Relaxed structures from a DFT study of Zr on Ge's site in GeO2 (P42/mnm)

They can include metastable forms and reference structures, such as a clean host or a free molecule. Learned potentials proposed many of the starting structures, and made any amorphous part.

A periodic cell (Ge47O96Zr), relaxed in HSE06:
144
Lattice="0 8.8155 8.5845 8.8155 0 -8.5845 0 8.8155 -8.5845" pbc="T T T"
O 7.455 7.456 -14.298
O 7.967 5.269 -12.877
Ge 6.616 6.617 -12.869
O 5.268 7.967 -12.877
O 7.958 9.672 -12.832
Ge 8.811 4.41 -11.448
O 7.463 7.464 -11.432
Ge 4.409 8.812 -11.448
O 5.755 10.166 -11.44
O 7.464 11.876 -11.44
O 7.957 5.255 -10.01
Ge 6.609 6.609 -10.011
O 5.254 7.958 -10.01
O 3.557 9.674 -10.021
O 7.959 9.672 -10.002
Ge 6.605 11.025 -10.012
O 5.262 12.369 -10.023
O 7.956 14.073 -10.021
O 7.484 3.026 -8.584
Ge 4.407 4.408 -8.584
O 5.753 5.754 -8.584
O 3.025 7.485 -8.584
O 7.461 7.462 -8.584
Ge 4.403 8.818 -8.584
O 5.753 10.169 -8.584
O 7.461 11.877 -8.584
Ge 8.812 13.227 -8.584
O 5.258 3.557 -7.155
O 3.556 5.259 -7.156
O 7.957 5.255 -7.158
Ge 6.609 6.609 -7.157
O 5.254 7.958 -7.158
O 7.959 9.672 -7.166
Ge 6.605 11.025 -7.156
Ge 6.595 2.22 -7.127
Ge 2.219 6.596 -7.127
O 3.557 9.674 -7.147
Ge 2.243 11.059 -7.139
O 5.262 12.369 -7.145
O 7.956 14.073 -7.147
Ge 6.571 15.387 -7.139
O 7.918 0.898 -6.998
O 0.897 7.918 -6.997
O 5.725 1.374 -5.702
O 3.058 3.059 -5.724
O 7.441 3.09 -5.702
Ge 4.407 4.408 -5.715
Ge 8.811 4.41 -5.72
O 1.373 5.726 -5.702
O 5.756 5.757 -5.724
O 3.089 7.442 -5.702
O 7.463 7.464 -5.736
Ge 4.409 8.812 -5.72
O 1.359 10.176 -5.714
O 5.755 10.166 -5.728
O 3.066 11.882 -5.708
O 7.464 11.876 -5.728
Ge 4.407 13.223 -5.721
O 5.749 14.565 -5.708
Ge -0.001 8.816 -5.647
Ge 6.605 2.21 -4.28
O 5.258 3.557 -4.288
O 3.556 5.259 -4.288
O 7.967 5.269 -4.291
Ge 2.209 6.606 -4.28
Ge 6.616 6.617 -4.299
O 5.268 7.967 -4.291
O 3.546 9.664 -4.293
O 7.958 9.672 -4.336
Ge 2.199 11.015 -4.284
Ge 6.605 11.025 -4.303
O 0.848 12.362 -4.293
O 5.258 12.372 -4.296
O 3.556 14.075 -4.296
O 0.856 7.959 -4.248
O 3.066 3.066 -2.875
Ge 4.407 4.408 -2.862
O 5.749 5.75 -2.875
O 1.35 5.756 -2.855
O 3.059 7.465 -2.855
O 7.455 7.456 -2.87
Ge 4.405 8.819 -2.863
O 5.725 10.189 -2.881
O 3.058 11.874 -2.86
O 7.442 11.906 -2.881
Ge 0.003 13.222 -2.863
Ge 4.407 13.223 -2.868
O 1.373 14.541 -2.882
O 5.756 14.573 -2.86
O 3.089 16.258 -2.882
Ge 0 8.816 -2.83
O 1.352 10.168 -2.848
O 7.918 9.713 -1.585
O 0.897 16.734 -1.586
Ge 6.596 11.035 -1.456
Ge 2.219 15.412 -1.456
Ge 2.243 2.244 -1.444
O 0.858 3.558 -1.436
O 3.552 5.263 -1.439
Ge 2.209 6.606 -1.428
Ge 6.571 6.572 -1.444
O 0.855 7.96 -1.418
O 5.257 7.957 -1.436
O 3.56 9.673 -1.426
Ge 2.206 11.022 -1.427
O 0.857 12.376 -1.426
O 5.258 12.372 -1.428
O 3.556 14.074 -1.428
Zr 0 0 0.001
O 1.438 1.439 0.001
O 3.096 3.097 0.001
Ge 0.002 4.404 0.001
Ge 4.407 4.408 0.001
O 5.718 5.719 0.001
O 1.353 5.754 0.001
O 7.376 7.377 0.001
O 3.061 7.462 0.001
Ge 0 8.816 0.001
Ge 4.411 8.813 0.001
O 5.789 10.147 0.001
O 1.353 10.169 0.001
O 3.061 11.877 0.001
O 1.33 14.606 0.001
O 0.858 3.558 1.437
O 3.552 5.263 1.44
Ge 2.209 6.606 1.429
O 0.855 7.96 1.419
O 5.257 7.957 1.437
O 3.56 9.673 1.427
Ge 2.206 11.022 1.428
O 0.857 12.376 1.427
Ge -0.001 8.816 2.831
O 1.352 10.168 2.849
O 1.35 5.756 2.856
O 3.059 7.465 2.856
Ge 4.405 8.819 2.865
Ge 0.003 13.222 2.865
O 0.856 7.959 4.249
Ge 2.209 6.606 4.281
O 3.546 9.664 4.294
Ge 2.199 11.015 4.285
O 0.848 12.362 4.294
Ge -0.001 8.816 5.648
O 1.359 10.176 5.715

A periodic cell (Ge47O96Zr), relaxed in DD-r2SCAN (24.9% exact exchange):
144
Lattice="0 8.7384 8.5328 8.7384 0 -8.5328 0 8.7384 -8.5328" pbc="T T T"
O 7.392 7.393 -14.211
O 7.894 5.226 -12.799
Ge 6.558 6.559 -12.791
O 5.225 7.895 -12.799
O 7.886 9.591 -12.754
Ge 8.734 4.372 -11.379
O 7.4 7.401 -11.362
Ge 4.371 8.735 -11.379
O 5.702 10.075 -11.37
O 7.401 11.774 -11.37
Ge 6.551 6.552 -9.951
O 3.524 9.593 -9.961
Ge 6.548 10.928 -9.952
O 5.218 12.258 -9.963
O 7.883 13.952 -9.961
O 7.885 5.212 -9.949
O 5.211 7.886 -9.949
O 7.886 9.59 -9.941
O 7.421 3.002 -8.532
Ge 4.369 4.369 -8.532
O 5.7 5.701 -8.532
O 3 7.422 -8.532
O 7.399 7.4 -8.532
Ge 4.364 8.742 -8.532
O 5.7 10.078 -8.532
O 7.398 11.776 -8.532
Ge 8.735 13.112 -8.532
Ge 6.536 2.201 -7.083
O 5.214 3.524 -7.112
O 3.523 5.215 -7.112
O 7.885 5.212 -7.115
Ge 2.201 6.537 -7.083
Ge 6.551 6.552 -7.113
O 5.211 7.886 -7.115
O 3.524 9.593 -7.103
O 7.886 9.59 -7.123
Ge 6.548 10.928 -7.112
Ge 2.224 10.964 -7.095
O 5.218 12.258 -7.101
O 7.883 13.952 -7.103
Ge 6.512 15.252 -7.095
O 7.844 0.894 -6.949
O 0.893 7.845 -6.948
O 5.671 1.36 -5.667
O 3.034 3.035 -5.689
O 7.378 3.067 -5.667
Ge 4.368 4.369 -5.68
Ge 8.734 4.372 -5.685
O 1.359 5.672 -5.667
O 5.703 5.704 -5.689
O 3.066 7.379 -5.667
O 7.4 7.401 -5.701
Ge 4.371 8.735 -5.685
O 1.345 10.084 -5.678
O 5.702 10.075 -5.694
O 3.041 11.781 -5.673
O 7.401 11.774 -5.694
Ge 4.368 13.108 -5.686
O 5.696 14.435 -5.673
Ge -0.001 8.739 -5.611
Ge 6.547 2.191 -4.254
O 5.215 3.523 -4.261
O 3.522 5.216 -4.262
O 7.894 5.226 -4.265
Ge 2.19 6.548 -4.254
Ge 6.558 6.559 -4.273
O 5.225 7.895 -4.265
O 3.512 9.582 -4.266
O 7.886 9.591 -4.31
Ge 2.179 10.919 -4.258
Ge 6.547 10.929 -4.277
O 0.843 12.252 -4.266
O 5.215 12.262 -4.27
O 3.522 13.954 -4.27
O 0.851 7.887 -4.221
O 3.041 3.042 -2.858
O 5.695 5.697 -2.858
O 7.392 7.393 -2.853
O 5.671 10.098 -2.864
O 7.378 11.805 -2.864
Ge 4.368 13.108 -2.851
O 1.359 14.41 -2.864
O 3.066 16.118 -2.864
Ge 4.368 4.37 -2.845
O 1.335 5.703 -2.838
O 3.035 7.403 -2.838
Ge -0.001 8.739 -2.812
Ge 4.366 8.742 -2.846
O 1.337 10.076 -2.83
O 3.034 11.773 -2.842
Ge 0.003 13.106 -2.846
O 5.703 14.443 -2.842
O 7.844 9.632 -1.582
O 0.893 16.583 -1.583
Ge 2.224 2.226 -1.436
O 0.853 3.525 -1.428
O 3.518 5.22 -1.43
Ge 2.189 6.549 -1.419
Ge 6.512 6.514 -1.436
O 0.85 7.888 -1.409
O 5.213 7.885 -1.428
O 3.526 9.592 -1.416
Ge 2.186 10.926 -1.418
Ge 6.536 10.94 -1.448
O 0.852 12.265 -1.416
O 5.214 12.262 -1.419
O 3.523 13.954 -1.419
Ge 2.201 15.276 -1.448
Zr 0 0 0.001
O 1.428 1.429 0.001
O 3.072 3.073 0.001
Ge 0.002 4.365 0.001
Ge 4.368 4.37 0.001
O 1.338 5.701 0.001
O 5.665 5.666 0.001
O 7.309 7.31 0.001
O 3.037 7.4 0.001
Ge -0.001 8.739 0.001
Ge 4.372 8.736 0.001
O 1.338 10.078 0.001
O 5.736 10.055 0.001
O 3.037 11.776 0.001
O 1.316 14.476 0.001
O 0.853 3.525 1.43
O 3.518 5.22 1.432
Ge 2.189 6.549 1.421
O 0.85 7.888 1.41
O 5.213 7.885 1.43
O 3.526 9.592 1.418
Ge 2.186 10.926 1.419
O 0.852 12.265 1.418
O 1.335 5.703 2.839
O 3.035 7.403 2.839
Ge -0.001 8.739 2.814
Ge 4.366 8.742 2.848
O 1.337 10.076 2.831
Ge 0.003 13.106 2.848
O 0.851 7.887 4.222
Ge 2.19 6.548 4.256
O 3.512 9.582 4.268
Ge 2.179 10.919 4.259
O 0.843 12.252 4.268
Ge -0.001 8.739 5.613
O 1.345 10.084 5.68

A periodic cell (Ge47O96Zr), relaxed in r2SCAN:
144
Lattice="0 8.8232 8.6103 8.8232 0 -8.6103 0 8.8232 -8.6103" pbc="T T T"
O 7.463 7.463 -14.342
O 7.973 5.275 -12.916
Ge 6.622 6.623 -12.908
O 5.275 7.973 -12.916
O 7.964 9.682 -12.871
Ge 8.819 4.414 -11.483
O 7.471 7.471 -11.467
Ge 4.413 8.82 -11.483
O 5.759 10.174 -11.474
O 7.472 11.887 -11.474
O 3.559 9.684 -10.051
O 5.268 12.378 -10.054
O 7.962 14.087 -10.051
O 7.963 5.261 -10.04
Ge 6.614 6.615 -10.042
O 5.26 7.964 -10.04
O 7.965 9.681 -10.032
Ge 6.611 11.035 -10.043
O 7.493 3.028 -8.61
Ge 4.411 4.412 -8.61
O 5.757 5.758 -8.61
O 3.027 7.494 -8.61
O 7.469 7.47 -8.61
Ge 4.407 8.826 -8.61
O 5.757 10.177 -8.61
O 7.469 11.889 -8.61
Ge 8.82 13.239 -8.61
O 5.264 3.559 -7.178
O 3.558 5.265 -7.178
O 7.963 5.261 -7.18
Ge 6.614 6.615 -7.178
O 5.26 7.964 -7.18
O 3.559 9.684 -7.169
O 7.965 9.681 -7.188
Ge 6.611 11.035 -7.177
Ge 2.246 11.07 -7.161
O 5.268 12.378 -7.166
O 7.962 14.087 -7.169
Ge 6.577 15.4 -7.161
Ge 6.602 2.221 -7.148
Ge 2.221 6.602 -7.148
O 7.923 0.899 -7.017
O 0.899 7.924 -7.017
O 7.471 7.471 -5.754
O 5.728 1.375 -5.719
O 3.062 3.063 -5.741
O 7.448 3.095 -5.719
Ge 4.411 4.412 -5.733
Ge 8.819 4.414 -5.737
O 1.374 5.728 -5.719
O 5.76 5.761 -5.741
O 3.095 7.449 -5.719
Ge -0.001 8.823 -5.664
Ge 4.413 8.82 -5.737
O 1.359 10.183 -5.731
O 5.759 10.174 -5.746
O 3.07 11.893 -5.726
O 7.472 11.887 -5.746
Ge 4.411 13.235 -5.739
O 5.753 14.577 -5.726
Ge 6.611 2.212 -4.293
O 5.264 3.559 -4.3
O 3.558 5.265 -4.3
O 7.973 5.275 -4.304
Ge 2.211 6.612 -4.293
Ge 6.622 6.623 -4.312
O 0.858 7.965 -4.26
O 5.275 7.973 -4.304
O 3.548 9.673 -4.306
O 7.964 9.682 -4.35
Ge 2.2 11.024 -4.298
Ge 6.611 11.035 -4.316
O 0.849 12.371 -4.306
O 5.264 12.382 -4.309
O 3.558 14.088 -4.309
O 3.07 3.07 -2.884
Ge 4.411 4.412 -2.871
O 1.35 5.759 -2.864
O 5.753 5.753 -2.884
O 3.063 7.473 -2.864
O 7.463 7.463 -2.879
Ge 4.409 8.827 -2.873
O 1.352 10.175 -2.856
O 5.728 10.198 -2.891
O 3.062 11.886 -2.869
O 7.448 11.918 -2.891
Ge 0.003 13.233 -2.873
Ge 4.411 13.235 -2.877
O 1.374 14.551 -2.891
O 5.76 14.584 -2.869
O 3.095 16.272 -2.891
Ge 0 8.823 -2.839
O 7.923 9.723 -1.593
O 0.899 16.747 -1.593
Ge 6.602 11.045 -1.461
Ge 2.221 15.425 -1.462
Ge 2.246 2.246 -1.449
O 0.86 3.56 -1.441
O 3.554 5.268 -1.444
Ge 2.211 6.612 -1.432
Ge 6.577 6.577 -1.449
O 0.858 7.965 -1.422
O 5.263 7.963 -1.441
O 3.562 9.683 -1.43
Ge 2.208 11.032 -1.431
O 0.859 12.386 -1.43
O 5.264 12.382 -1.432
O 3.558 14.088 -1.432
Zr 0 0 0
O 1.441 1.441 0
O 3.101 3.101 0
Ge 0.002 4.408 0
Ge 4.411 4.412 0
O 5.722 5.722 0
O 1.353 5.758 0
O 7.382 7.382 0
O 3.065 7.47 0
Ge 0 8.823 0
Ge 4.415 8.821 0
O 1.353 10.177 0
O 5.795 10.153 0
O 3.065 11.889 0
O 1.329 14.619 0
O 0.86 3.56 1.442
O 3.554 5.268 1.444
Ge 2.211 6.612 1.433
O 0.858 7.965 1.422
O 5.263 7.963 1.442
O 3.562 9.683 1.431
Ge 2.208 11.032 1.432
O 0.859 12.386 1.43
Ge 0 8.823 2.839
O 1.35 5.759 2.864
O 3.063 7.473 2.864
Ge 4.409 8.827 2.873
O 1.352 10.175 2.857
Ge 0.003 13.233 2.873
Ge 2.211 6.612 4.294
O 0.858 7.965 4.261
O 3.548 9.673 4.306
Ge 2.2 11.024 4.298
O 0.849 12.371 4.306
Ge -0.001 8.823 5.664
O 1.359 10.183 5.732
